Relaxed structures from a DFT study of these cases:
- tetrakis(ethylmethylamido)hafnium adsorbed on a full inhibitor layer of butanal (bound by butanal → C4H7O* + ½ H2; 3.8 per nm²) on bare Ru(0001)
- the reaction Hf(NEtMe)4 → C12H31HfN4* + H* (by C-H scission; Hf(NEtMe)4 = tetrakis(ethylmethylamido)hafnium) at a full inhibitor layer of butanal (bound by butanal → C4H7O* + ½ H2; 3.8 per nm²) on bare Ru(0001)
- the reaction [C4H7O]* + Hf(NEtMe)4 → NEtMe* + [C4H7O]Hf(NEtMe)3* (Hf(NEtMe)4 = tetrakis(ethylmethylamido)hafnium) at a full inhibitor layer of butanal (bound by butanal → C4H7O* + ½ H2; 3.8 per nm²) on bare Ru(0001)
- the reaction Hf(NEtMe)4 → Hf(NEtMe)3* + NEtMe* (Hf(NEtMe)4 = tetrakis(ethylmethylamido)hafnium) at a full inhibitor layer of butanal (bound by butanal → C4H7O* + ½ H2; 3.8 per nm²) on bare Ru(0001)
- tetrakis(ethylmethylamido)hafnium adsorbed on a full inhibitor layer of butanal (bound by butanal → C4H7O* + ½ H2; 3.8 per nm²), less one molecule per cell, on bare Ru(0001)
- the reaction Hf(NEtMe)4 → C12H31HfN4* + H* (by C-H scission; Hf(NEtMe)4 = tetrakis(ethylmethylamido)hafnium) at a full inhibitor layer of butanal (bound by butanal → C4H7O* + ½ H2; 3.8 per nm²), less one molecule per cell, on bare Ru(0001)
- the reaction [C4H7O]* + Hf(NEtMe)4 → NEtMe* + [C4H7O]Hf(NEtMe)3* (Hf(NEtMe)4 = tetrakis(ethylmethylamido)hafnium) at a full inhibitor layer of butanal (bound by butanal → C4H7O* + ½ H2; 3.8 per nm²), less one molecule per cell, on bare Ru(0001)
- the reaction Hf(NEtMe)4 → Hf(NEtMe)3* + NEtMe* (Hf(NEtMe)4 = tetrakis(ethylmethylamido)hafnium) at a full inhibitor layer of butanal (bound by butanal → C4H7O* + ½ H2; 3.8 per nm²), less one molecule per cell, on bare Ru(0001)

They can include metastable forms and reference structures, such as a clean host or a free molecule. Learned potentials proposed many of the starting structures, and made any amorphous part.

A slab (C36H74HfN4O6Ru100), relaxed in r2SCAN+rVV10 with the first 50 atoms held:
221
Lattice="13.485 0 0 -6.7425 11.6784 0 0 0 30" pbc="T T F"
Ru 0 1.557 6
Ru 2.697 1.557 6
Ru 5.394 1.557 6
Ru 8.091 1.557 6
Ru 10.788 1.557 6
Ru -1.349 3.893 6
Ru 1.348 3.893 6
Ru 4.045 3.893 6
Ru 6.742 3.893 6
Ru 9.439 3.893 6
Ru -2.697 6.229 6
Ru 0 6.229 6
Ru 2.697 6.229 6
Ru 5.394 6.229 6
Ru 8.091 6.229 6
Ru -4.046 8.564 6
Ru -1.349 8.564 6
Ru 1.348 8.564 6
Ru 4.045 8.564 6
Ru 6.742 8.564 6
Ru -5.394 10.9 6
Ru -2.697 10.9 6
Ru 0 10.9 6
Ru 2.697 10.9 6
Ru 5.394 10.9 6
Ru 1.348 0.779 8.126
Ru 4.045 0.779 8.126
Ru 6.742 0.779 8.126
Ru 9.439 0.779 8.126
Ru 12.136 0.779 8.126
Ru 0 3.114 8.126
Ru 2.697 3.114 8.126
Ru 5.394 3.114 8.126
Ru 8.091 3.114 8.126
Ru 10.788 3.114 8.126
Ru -1.349 5.45 8.126
Ru 1.348 5.45 8.126
Ru 4.045 5.45 8.126
Ru 6.742 5.45 8.126
Ru 9.439 5.45 8.126
Ru -2.697 7.786 8.126
Ru 0 7.786 8.126
Ru 2.697 7.786 8.126
Ru 5.394 7.786 8.126
Ru 8.091 7.786 8.126
Ru -4.046 10.121 8.126
Ru -1.349 10.121 8.126
Ru 1.348 10.121 8.126
Ru 4.045 10.121 8.126
Ru 6.742 10.121 8.126
Ru 2.685 1.558 10.232
Ru 5.396 1.551 10.249
Ru 8.083 1.559 10.242
Ru 10.8 1.552 10.225
Ru 9.438 3.879 10.243
Ru 5.397 6.213 10.245
Ru 8.071 6.236 10.236
Ru -1.347 8.559 10.236
Ru 4.041 8.565 10.246
Ru -2.688 10.882 10.232
Ru -0.013 10.908 10.247
Ru 2.694 10.892 10.233
Ru 5.386 10.899 10.246
Ru -0.004 1.561 10.265
Ru -1.346 3.882 10.269
Ru 1.348 3.89 10.26
Ru 4.042 3.883 10.255
Ru 6.729 3.889 10.296
Ru -2.699 6.237 10.26
Ru 0.006 6.218 10.256
Ru 2.684 6.233 10.264
Ru -4.053 8.556 10.274
Ru 1.345 8.556 10.258
Ru 6.745 8.551 10.25
Ru -5.41 10.894 10.263
Ru 4.004 0.731 12.319
Ru 9.401 0.743 12.341
Ru 1.35 0.767 12.298
Ru 6.775 0.786 12.303
Ru 12.15 0.786 12.275
Ru 2.76 3.109 12.298
Ru 5.331 3.1 12.332
Ru 8.146 3.111 12.289
Ru 10.728 3.116 12.312
Ru -1.371 5.439 12.269
Ru 1.32 5.432 12.336
Ru 4.04 5.444 12.277
Ru 9.437 5.454 12.275
Ru 0.016 7.768 12.306
Ru 2.705 7.801 12.314
Ru 8.101 7.771 12.337
Ru -4.065 10.111 12.281
Ru -1.318 10.118 12.303
Ru 1.362 10.119 12.269
Ru 6.67 10.134 12.321
Ru 4.101 10.157 12.282
Ru -0.029 3.09 12.39
Ru 6.727 5.412 12.387
Ru -2.664 7.758 12.369
Ru 5.312 7.757 12.369
O 3.891 2.768 14.147
O 9.413 2.885 14.107
O 5.243 9.958 14.098
C 2.812 0.563 14.202
H 1.834 1.124 14.225
C 8.007 6.134 14.214
H -0.248 8.003 14.205
C -1.291 8.528 14.18
H 3.161 8.466 14.159
H -4.029 10 14.221
C 8.34 0.684 14.281
H 7.366 1.246 14.279
H 8.976 5.54 14.274
O 8.107 7.443 14.35
C 4.083 7.815 14.285
O -1.261 9.827 14.336
C 3.953 1.429 14.362
C 9.478 1.551 14.353
O 1.033 5.177 14.355
C 5.254 8.632 14.39
H 1.588 10.162 14.418
C 0.825 3.878 14.474
C -0.449 3.263 14.57
C 6.812 5.427 14.561
H -1.116 5.945 14.611
C -2.365 7.669 14.568
H -1.297 3.937 14.662
H 3.593 5.721 14.723
H 12.342 1.212 14.792
H 1.698 3.286 14.771
H 6.056 6.137 14.864
C -3.992 10.904 14.905
H 4.773 1.093 14.999
H 10.327 1.241 14.955
H -3.218 8.16 15.03
H 6.086 8.311 15.018
H 7.581 3.498 15.131
H -2.771 5.623 15.137
C 1.554 11.067 15.076
C -1.962 6.356 15.185
C 3.804 6.668 15.249
H -6.129 10.878 15.281
C -0.621 1.993 15.37
H 5.85 3.714 15.387
H -3.048 10.732 15.425
C 6.823 4.212 15.454
H 0.568 10.988 15.537
H 0.357 1.564 15.603
H 1.738 7.249 15.555
H 3.641 10.837 15.675
C -5.191 10.72 15.822
H 4.675 6.488 15.883
C 2.618 6.996 16.15
C 2.647 10.908 16.125
H -5.203 9.704 16.222
H 11.137 2.747 16.448
H -1.214 11.159 16.479
C -1.493 6.502 16.634
C 12.098 2.27 16.662
H 3.234 3.233 16.683
H -0.671 7.218 16.708
H 2.477 10.003 16.709
H -5.148 11.41 16.669
H 9.381 0.08 16.814
H 2.359 6.135 16.767
H 2.859 7.835 16.806
H 2.447 1.673 16.912
C 7.106 4.639 16.898
H 6.933 1.439 16.997
H 8.092 5.107 16.973
H -1.143 5.542 17.022
H 5.235 1.91 17.129
H -2.674 9.419 17.116
H 11.909 1.349 17.215
H 1.554 3.158 17.247
H 6.369 5.366 17.249
C 2.54 2.68 17.337
H -0.822 2.947 17.308
H -2.307 6.855 17.272
C -1.117 11.488 17.527
C 6.012 1.277 17.564
H 7.083 3.787 17.58
H 6.392 10.672 17.923
H -0.286 10.886 17.941
C -2.622 9.763 18.161
N -2.34 11.186 18.243
H 4.029 4.445 18.545
H 6.189 1.622 18.588
H 1.553 4.97 18.585
H -1.834 9.166 18.647
H -3.575 9.52 18.634
N 3.022 2.614 18.704
H 5.001 11.391 18.752
C 5.997 10.967 18.898
H 0.23 1.209 18.961
C 3.348 3.922 19.24
Hf 3.313 0.745 19.464
C 2.127 4.804 19.498
H 5.878 10.068 19.504
C 0.17 0.306 19.578
N -5.221 11.513 19.822
H 2.427 5.783 19.878
H 3.904 3.788 20.174
H 1.463 4.337 20.228
H 7.945 9.441 20.241
H -0.641 11.628 20.396
H -0.296 0.612 20.532
C -5.171 10.364 20.709
H -4.139 10.169 21.027
N 4.394 0.885 21.195
C 5.755 0.4 21.328
H 6.45 1.21 21.594
H 2.343 2.665 21.59
H -5.764 10.53 21.623
H -0.907 11.314 22.116
H 1.799 1.099 22.2
C 3.926 1.45 22.447
C 2.485 1.928 22.385
H 4.577 2.291 22.738
H 4.025 0.705 23.254
H 2.198 2.401 23.325

A slab (C24H42O6Ru100), relaxed in r2SCAN+rVV10 with the first 50 atoms held:
172
Lattice="13.485 0 0 -6.7425 11.6784 0 0 0 25" pbc="T T F"
Ru 0 1.557 6
Ru 2.697 1.557 6
Ru 5.394 1.557 6
Ru 8.091 1.557 6
Ru 10.788 1.557 6
Ru -1.349 3.893 6
Ru 1.348 3.893 6
Ru 4.045 3.893 6
Ru 6.742 3.893 6
Ru 9.439 3.893 6
Ru -2.697 6.229 6
Ru 0 6.229 6
Ru 2.697 6.229 6
Ru 5.394 6.229 6
Ru 8.091 6.229 6
Ru -4.046 8.564 6
Ru -1.349 8.564 6
Ru 1.348 8.564 6
Ru 4.045 8.564 6
Ru 6.742 8.564 6
Ru -5.394 10.9 6
Ru -2.697 10.9 6
Ru 0 10.9 6
Ru 2.697 10.9 6
Ru 5.394 10.9 6
Ru 1.348 0.779 8.126
Ru 4.045 0.779 8.126
Ru 6.742 0.779 8.126
Ru 9.439 0.779 8.126
Ru 12.136 0.779 8.126
Ru 0 3.114 8.126
Ru 2.697 3.114 8.126
Ru 5.394 3.114 8.126
Ru 8.091 3.114 8.126
Ru 10.788 3.114 8.126
Ru -1.349 5.45 8.126
Ru 1.348 5.45 8.126
Ru 4.045 5.45 8.126
Ru 6.742 5.45 8.126
Ru 9.439 5.45 8.126
Ru -2.697 7.786 8.126
Ru 0 7.786 8.126
Ru 2.697 7.786 8.126
Ru 5.394 7.786 8.126
Ru 8.091 7.786 8.126
Ru -4.046 10.121 8.126
Ru -1.349 10.121 8.126
Ru 1.348 10.121 8.126
Ru 4.045 10.121 8.126
Ru 6.742 10.121 8.126
Ru 10.791 1.547 10.244
Ru 2.69 1.552 10.244
Ru 5.386 1.565 10.236
Ru 1.342 3.898 10.241
Ru 8.081 6.225 10.239
Ru -1.351 8.561 10.222
Ru 1.361 8.561 10.242
Ru 6.744 8.561 10.229
Ru -5.395 10.901 10.248
Ru -0.008 10.898 10.248
Ru 5.382 10.896 10.249
Ru 8.095 1.549 10.262
Ru -0.007 1.563 10.256
Ru -1.357 3.882 10.261
Ru 4.052 3.889 10.255
Ru 6.72 3.904 10.28
Ru 9.44 3.879 10.26
Ru -2.703 6.238 10.253
Ru 0.005 6.219 10.254
Ru 2.692 6.225 10.26
Ru 5.387 6.211 10.255
Ru -4.047 8.564 10.26
Ru 4.045 8.567 10.257
Ru -2.696 10.899 10.26
Ru 2.702 10.906 10.259
Ru 1.336 0.768 12.266
Ru 6.735 0.754 12.262
Ru 12.125 0.77 12.278
Ru 2.676 3.109 12.284
Ru 8.074 3.109 12.273
Ru 10.75 3.101 12.326
Ru -1.374 5.433 12.274
Ru 1.355 5.444 12.33
Ru 4.059 5.448 12.286
Ru 9.432 5.452 12.284
Ru 0.035 7.773 12.293
Ru 2.696 7.763 12.294
Ru 5.381 7.768 12.28
Ru 8.099 7.787 12.294
Ru -4.044 10.119 12.288
Ru -1.317 10.093 12.294
Ru 1.357 10.125 12.268
Ru 6.742 10.147 12.306
Ru 3.993 0.742 12.37
Ru 9.389 0.767 12.429
Ru -0.012 3.086 12.351
Ru 5.354 3.079 12.364
Ru 6.726 5.421 12.41
Ru -2.66 7.752 12.361
Ru 4.013 10.079 12.373
H -0.178 7.866 14.145
C -1.235 8.403 14.124
C 7.988 6.357 14.246
H 5.566 8.164 14.188
C 5.389 9.306 14.188
C 4.922 1.189 14.334
O 5.223 2.5 14.325
O 10.343 2.937 14.318
H 2.208 3.32 14.323
C 1.203 3.838 14.273
H 8.997 5.835 14.281
O 8.007 7.659 14.324
O -1.192 9.698 14.322
O 6.451 10.041 14.348
H 7.906 2.037 14.436
O 1.246 5.145 14.368
H -1.127 5.712 14.354
H 3.145 7.741 14.432
C 3.578 0.765 14.545
C 8.635 1.214 14.47
C 9.988 1.659 14.453
C 0.048 3.042 14.536
C -2.296 7.529 14.527
C 4.061 9.703 14.536
H 5.742 0.497 14.574
H 0.987 1.105 14.579
C 6.899 5.517 14.629
H -3.348 10.28 14.557
H 2.952 1.611 14.816
H 10.734 1.008 14.923
H 12.768 1.073 14.902
H -0.811 3.591 14.915
H 6.025 6.067 14.979
C -1.887 6.167 15.038
H 2.078 9.026 15.013
H 0.693 11.157 15.01
C 0.189 1.654 15.106
H -2.728 5.473 15.075
H -3.121 8.003 15.057
C 3.107 8.66 15.068
H 4.041 10.654 15.065
H 8.22 3.925 15.152
C -3.618 11.147 15.182
H -4.709 11.151 15.243
C 8.204 0.13 15.44
H 6.52 3.581 15.483
C 7.281 4.358 15.516
H 2.313 11.165 15.659
C -1.209 6.239 16.407
H -0.294 6.833 16.356
C 3.434 8.221 16.496
H -1.936 10.833 16.512
H 6.822 1.381 16.565
C 0.476 1.638 16.606
H 4.447 7.815 16.554
C -3.021 10.924 16.573
C 7.694 0.747 16.743
H 1.406 2.168 16.829
H -0.944 5.243 16.766
H 2.735 7.456 16.839
H 0.564 0.614 16.975
C 7.486 4.841 16.954
H 8.273 5.599 17.009
H -3.419 10.013 17.025
H -1.881 6.703 17.134
H 3.481 0.084 17.232
H 8.468 1.367 17.203
H -0.33 2.133 17.153
H 3.377 9.073 17.179
H 6.57 5.285 17.351
H 0.666 11.648 17.455
H 7.767 4.011 17.606

A slab (C36H74HfN4O6Ru100), relaxed in r2SCAN+rVV10 with the first 50 atoms held:
221
Lattice="13.485 0 0 -6.7425 11.6784 0 0 0 30" pbc="T T F"
Ru 0 1.557 6
Ru 2.697 1.557 6
Ru 5.394 1.557 6
Ru 8.091 1.557 6
Ru 10.788 1.557 6
Ru -1.349 3.893 6
Ru 1.348 3.893 6
Ru 4.045 3.893 6
Ru 6.742 3.893 6
Ru 9.439 3.893 6
Ru -2.697 6.229 6
Ru 0 6.229 6
Ru 2.697 6.229 6
Ru 5.394 6.229 6
Ru 8.091 6.229 6
Ru -4.046 8.564 6
Ru -1.349 8.564 6
Ru 1.348 8.564 6
Ru 4.045 8.564 6
Ru 6.742 8.564 6
Ru -5.394 10.9 6
Ru -2.697 10.9 6
Ru 0 10.9 6
Ru 2.697 10.9 6
Ru 5.394 10.9 6
Ru 1.348 0.779 8.126
Ru 4.045 0.779 8.126
Ru 6.742 0.779 8.126
Ru 9.439 0.779 8.126
Ru 12.136 0.779 8.126
Ru 0 3.114 8.126
Ru 2.697 3.114 8.126
Ru 5.394 3.114 8.126
Ru 8.091 3.114 8.126
Ru 10.788 3.114 8.126
Ru -1.349 5.45 8.126
Ru 1.348 5.45 8.126
Ru 4.045 5.45 8.126
Ru 6.742 5.45 8.126
Ru 9.439 5.45 8.126
Ru -2.697 7.786 8.126
Ru 0 7.786 8.126
Ru 2.697 7.786 8.126
Ru 5.394 7.786 8.126
Ru 8.091 7.786 8.126
Ru -4.046 10.121 8.126
Ru -1.349 10.121 8.126
Ru 1.348 10.121 8.126
Ru 4.045 10.121 8.126
Ru 6.742 10.121 8.126
Ru 2.687 1.549 10.244
Ru 10.792 1.543 10.241
Ru 5.389 1.559 10.233
Ru 1.344 3.9 10.235
Ru 9.442 3.882 10.249
Ru 8.081 6.225 10.242
Ru -1.351 8.561 10.221
Ru 1.356 8.558 10.24
Ru 4.041 8.562 10.248
Ru 6.741 8.562 10.234
Ru -5.394 10.899 10.248
Ru 5.386 10.899 10.247
Ru 8.099 1.549 10.255
Ru -0.002 1.558 10.254
Ru -1.356 3.885 10.252
Ru 4.053 3.898 10.267
Ru 6.712 3.909 10.275
Ru -2.697 6.24 10.25
Ru 0.005 6.214 10.256
Ru 2.697 6.223 10.266
Ru 5.391 6.222 10.267
Ru -4.045 8.565 10.255
Ru -2.696 10.897 10.257
Ru -0.004 10.896 10.254
Ru 2.701 10.911 10.25
Ru 1.344 0.761 12.266
Ru 6.74 0.756 12.255
Ru 12.135 0.772 12.275
Ru 5.377 3.041 12.342
Ru 2.677 3.095 12.267
Ru 8.075 3.117 12.255
Ru 10.741 3.106 12.302
Ru -1.373 5.435 12.27
Ru 1.324 5.426 12.341
Ru 9.447 5.459 12.275
Ru 0.033 7.769 12.293
Ru 2.674 7.769 12.282
Ru 5.371 7.836 12.309
Ru 8.107 7.808 12.289
Ru -4.046 10.119 12.28
Ru -1.322 10.094 12.293
Ru 1.364 10.119 12.264
Ru 4.028 10.108 12.346
Ru 6.736 10.14 12.318
Ru 3.998 0.734 12.372
Ru 9.382 0.773 12.441
Ru -0.034 3.069 12.352
Ru 4 5.392 12.409
Ru 6.799 5.409 12.436
Ru -2.652 7.756 12.363
H 5.356 6.255 13.189
H -0.172 7.869 14.149
C -1.226 8.412 14.132
H 9.173 5.922 14.205
C 8.133 6.392 14.216
H 5.391 8.24 14.234
C 5.284 9.388 14.24
C 4.946 1.103 14.339
O 5.412 2.365 14.292
O 10.28 2.987 14.279
C 0.927 3.733 14.325
O 1.004 5.048 14.346
O 8.086 7.69 14.323
O -1.183 9.707 14.329
C 8.554 1.277 14.445
C 9.909 1.718 14.449
H 7.813 2.081 14.351
H -1.147 5.719 14.401
O 6.389 10.061 14.375
C 3.563 0.825 14.538
C -0.24 2.965 14.542
H 1.879 3.179 14.458
C 3.984 4.913 14.533
C -2.29 7.549 14.543
H 2.909 8.05 14.452
H 1.887 9.488 14.524
C 3.988 9.907 14.532
H 5.665 0.326 14.621
C 7.113 5.504 14.65
H 12.615 0.898 14.666
H 0.847 1.135 14.748
H 3.301 4.08 14.665
H 4.962 4.493 14.735
H -3.244 10.363 14.736
H 2.997 1.719 14.796
H -1.137 3.495 14.844
C 2.815 9.049 14.928
H 10.629 1.099 14.993
H 8.45 3.883 14.956
H 4.037 10.877 15.018
C -0.104 1.569 15.087
H -2.738 5.507 15.138
H 6.258 6.02 15.075
C -1.892 6.193 15.078
H -3.11 8.043 15.065
H -4.775 11.164 15.06
H 0.653 11.219 15.072
C -3.692 11.246 15.204
C 8.126 0.25 15.471
H 6.802 3.569 15.516
C 7.585 4.325 15.454
H 2.628 6.279 15.475
H 4.307 6.839 15.466
C 3.672 5.957 15.593
H 2.259 11.346 15.746
C -1.208 6.277 16.444
H -0.303 6.885 16.386
C 2.612 8.842 16.425
H 6.677 1.505 16.511
C -0.181 1.501 16.611
H 1.752 8.192 16.605
H 7.346 8.562 16.635
C 7.568 0.912 16.731
H 3.737 3.335 16.731
H 6.056 7.384 16.69
C -3.374 11.214 16.701
H 2.18 4.196 16.846
H -0.923 5.284 16.799
H 8.755 5.564 16.805
C 8.017 4.756 16.855
H 3.486 8.394 16.898
H 2.421 9.791 16.928
H -2.294 11.197 16.862
H -0.077 0.47 16.958
H 12.347 1.89 16.967
N 3.885 5.46 16.954
H 0.613 2.102 17.063
H 2.963 0.419 17.204
H 8.31 1.579 17.178
C 3.222 4.184 17.201
H -1.879 6.729 17.18
H -3.807 10.328 17.171
C 6.68 8.033 17.318
H 8.474 3.922 17.392
H 7.171 5.11 17.446
H 5.341 9.714 17.45
H 7.299 0.156 17.472
H 1.593 6.263 18.037
H 7.277 7.391 17.969
C 5.824 8.983 18.127
H 3.176 3.975 18.281
Hf 4.38 6.275 18.774
H 6.466 9.581 18.796
H 5.249 3.366 18.92
N 4.814 8.284 18.896
C 1.407 6.222 19.114
H 3.604 10.012 19.076
H 6.971 3.454 19.247
H 0.769 5.344 19.304
H 8.496 6.097 19.378
H 0.82 7.114 19.384
C 5.988 3.775 19.614
N 5.863 5.217 19.71
C 4.055 9.224 19.7
N 2.653 6.157 19.859
H 3.252 8.718 20.236
H 8.563 4.594 20.298
C 8.263 5.642 20.341
H 4.696 9.731 20.437
H 5.829 3.293 20.592
C 6.781 5.796 20.681
H 6.55 6.862 20.776
H 8.873 6.127 21.106
C 2.389 6.085 21.281
H 1.75 5.213 21.501
H 1.797 6.966 21.587
H 6.602 5.349 21.674
H 4.22 5.112 21.892
H 4.293 6.876 21.941
C 3.647 6.012 22.123
H 3.395 6.001 23.185

A slab (C36H74HfN4O6Ru100), relaxed in r2SCAN+rVV10 with the first 50 atoms held:
221
Lattice="13.485 0 0 -6.7425 11.6784 0 0 0 30" pbc="T T F"
Ru 0 1.557 6
Ru 2.697 1.557 6
Ru 5.394 1.557 6
Ru 8.091 1.557 6
Ru 10.788 1.557 6
Ru -1.349 3.893 6
Ru 1.348 3.893 6
Ru 4.045 3.893 6
Ru 6.742 3.893 6
Ru 9.439 3.893 6
Ru -2.697 6.229 6
Ru 0 6.229 6
Ru 2.697 6.229 6
Ru 5.394 6.229 6
Ru 8.091 6.229 6
Ru -4.046 8.564 6
Ru -1.349 8.564 6
Ru 1.348 8.564 6
Ru 4.045 8.564 6
Ru 6.742 8.564 6
Ru -5.394 10.9 6
Ru -2.697 10.9 6
Ru 0 10.9 6
Ru 2.697 10.9 6
Ru 5.394 10.9 6
Ru 1.348 0.779 8.126
Ru 4.045 0.779 8.126
Ru 6.742 0.779 8.126
Ru 9.439 0.779 8.126
Ru 12.136 0.779 8.126
Ru 0 3.114 8.126
Ru 2.697 3.114 8.126
Ru 5.394 3.114 8.126
Ru 8.091 3.114 8.126
Ru 10.788 3.114 8.126
Ru -1.349 5.45 8.126
Ru 1.348 5.45 8.126
Ru 4.045 5.45 8.126
Ru 6.742 5.45 8.126
Ru 9.439 5.45 8.126
Ru -2.697 7.786 8.126
Ru 0 7.786 8.126
Ru 2.697 7.786 8.126
Ru 5.394 7.786 8.126
Ru 8.091 7.786 8.126
Ru -4.046 10.121 8.126
Ru -1.349 10.121 8.126
Ru 1.348 10.121 8.126
Ru 4.045 10.121 8.126
Ru 6.742 10.121 8.126
Ru 0.001 1.546 10.249
Ru 10.795 1.543 10.239
Ru 5.384 1.558 10.239
Ru 8.093 1.557 10.25
Ru 1.347 3.89 10.236
Ru 9.443 3.887 10.236
Ru -0.008 6.218 10.244
Ru 8.076 6.225 10.236
Ru -1.355 8.561 10.226
Ru 1.353 8.557 10.236
Ru 6.739 8.564 10.228
Ru -2.698 10.895 10.249
Ru -0.006 10.899 10.246
Ru 2.702 10.893 10.242
Ru 5.376 10.899 10.25
Ru 2.679 1.56 10.255
Ru -1.351 3.882 10.257
Ru 4.053 3.896 10.252
Ru 6.708 3.909 10.281
Ru -2.694 6.234 10.272
Ru 2.701 6.225 10.272
Ru 5.398 6.225 10.259
Ru -4.044 8.561 10.258
Ru 4.047 8.559 10.256
Ru -5.394 10.899 10.25
Ru 1.341 0.779 12.279
Ru 6.755 0.766 12.262
Ru 12.13 0.769 12.277
Ru 5.374 3.029 12.34
Ru 2.696 3.127 12.283
Ru 8.14 3.148 12.259
Ru 10.716 3.12 12.299
Ru -1.309 5.435 12.304
Ru 1.269 5.462 12.301
Ru 9.429 5.469 12.274
Ru 0.021 7.788 12.29
Ru 2.651 7.781 12.294
Ru 5.382 7.789 12.305
Ru 8.084 7.788 12.288
Ru -4.055 10.114 12.274
Ru -1.324 10.108 12.288
Ru 1.363 10.098 12.263
Ru 6.728 10.152 12.305
Ru 3.982 0.724 12.358
Ru 9.353 0.749 12.428
Ru -0.063 3.048 12.385
Ru 3.986 5.41 12.409
Ru 6.729 5.42 12.412
Ru -2.664 7.76 12.38
Ru 4.02 10.108 12.368
H 4.056 6.956 13.292
O 9.423 3.076 14.046
O 0.053 5.26 14.083
H 7.334 1.63 14.225
C 7.943 6.271 14.244
C -1.343 8.51 14.228
O 5.274 2.372 14.311
H 2.997 3.732 14.35
H 8.945 5.748 14.282
O 7.97 7.585 14.301
H -0.355 7.938 14.3
C 5.398 9.477 14.314
O -1.252 9.82 14.308
C 8.226 0.991 14.39
C 4.747 1.145 14.386
C 9.429 1.755 14.371
C 0.241 3.949 14.374
C 3.6 4.673 14.38
H 5.534 8.361 14.383
O 6.49 10.184 14.358
C 3.349 0.885 14.49
C -0.804 3.018 14.514
H 2.72 1.765 14.626
H -1.809 3.434 14.601
C -2.505 7.768 14.597
C 4.088 9.991 14.554
H 5.411 0.346 14.73
H 4.582 4.3 14.652
C 6.824 5.505 14.662
H 3.153 8.08 14.706
H 1.202 3.72 14.822
H -4.888 11.04 14.833
H 12.398 0.901 14.865
H 5.989 6.148 14.938
H -3.354 8.393 14.871
H 2.043 9.405 14.859
H 10.251 1.452 15.022
H -3.21 10.508 15.006
H 4.096 11.006 14.95
H 7.216 3.405 15.083
C 3.046 9.078 15.149
H 0.506 1.48 15.221
H -2.982 5.741 15.243
C -3.898 11.332 15.205
C -0.552 1.756 15.301
H 0.569 10.909 15.251
H 2.041 5.807 15.407
H -1.311 6.192 15.421
C 8.001 0.031 15.532
C 3.097 5.521 15.548
C -2.329 6.573 15.512
C 7.012 4.33 15.611
H 3.671 6.449 15.573
H 2.203 11.25 15.809
H 6.058 4.172 16.122
H 9.102 4.407 16.204
H 3.546 2.809 16.327
H 6.536 1.325 16.501
H 1.852 3.312 16.598
C 8.116 4.566 16.645
C 7.454 0.786 16.746
C 3.144 8.959 16.664
C -3.99 11.549 16.719
C -0.948 1.903 16.77
N 3.311 4.869 16.838
H 11.482 2.177 16.869
C 2.896 3.475 16.906
H 2.061 0.682 16.963
H 8.085 5.579 17.048
C -2.605 6.987 16.958
H 4.109 8.546 16.956
H 3.732 0.126 17.134
H 8.179 1.523 17.1
H -3.623 7.371 17.065
H 2.368 8.301 17.061
H 5.691 7.044 17.186
H 3.041 9.933 17.151
H -4.348 10.644 17.213
H 12.699 0.97 17.314
H -0.361 2.688 17.255
H -1.917 7.775 17.276
H 8.011 3.871 17.481
H 7.239 0.095 17.565
H -2.489 6.138 17.636
H 2.946 3.099 17.944
H 1.197 6.389 18.039
H 5.168 2.62 18.103
H 0.025 5.072 18.15
H 7.137 7.481 18.096
C 6.145 7.034 18.182
H 6.278 5.988 18.478
C 0.678 5.729 18.748
Hf 3.506 5.262 18.832
H 5.183 8.833 18.856
C 5.503 2.805 19.125
H 6.596 2.897 19.085
C 5.293 7.787 19.187
H 0.027 6.37 19.362
N 3.982 7.189 19.358
N 1.621 4.979 19.562
H 2.975 9.032 19.625
H 5.275 1.908 19.723
N 4.859 3.983 19.666
H 0.283 3.404 19.913
C 3.117 8.063 20.127
H 5.823 7.841 20.155
H 2.137 7.608 20.275
C 0.932 4.098 20.477
H 6.964 5.538 20.639
H 2.559 2.699 20.754
H 7.389 3.847 20.93
C 5.252 4.268 21.041
H 0.25 4.686 21.114
H 3.537 8.277 21.122
C 6.718 4.653 21.228
C 1.877 3.304 21.357
H 4.627 5.09 21.416
H 5.021 3.399 21.679
H 1.318 2.639 22.017
H 2.481 3.969 21.977
H 6.918 4.876 22.278
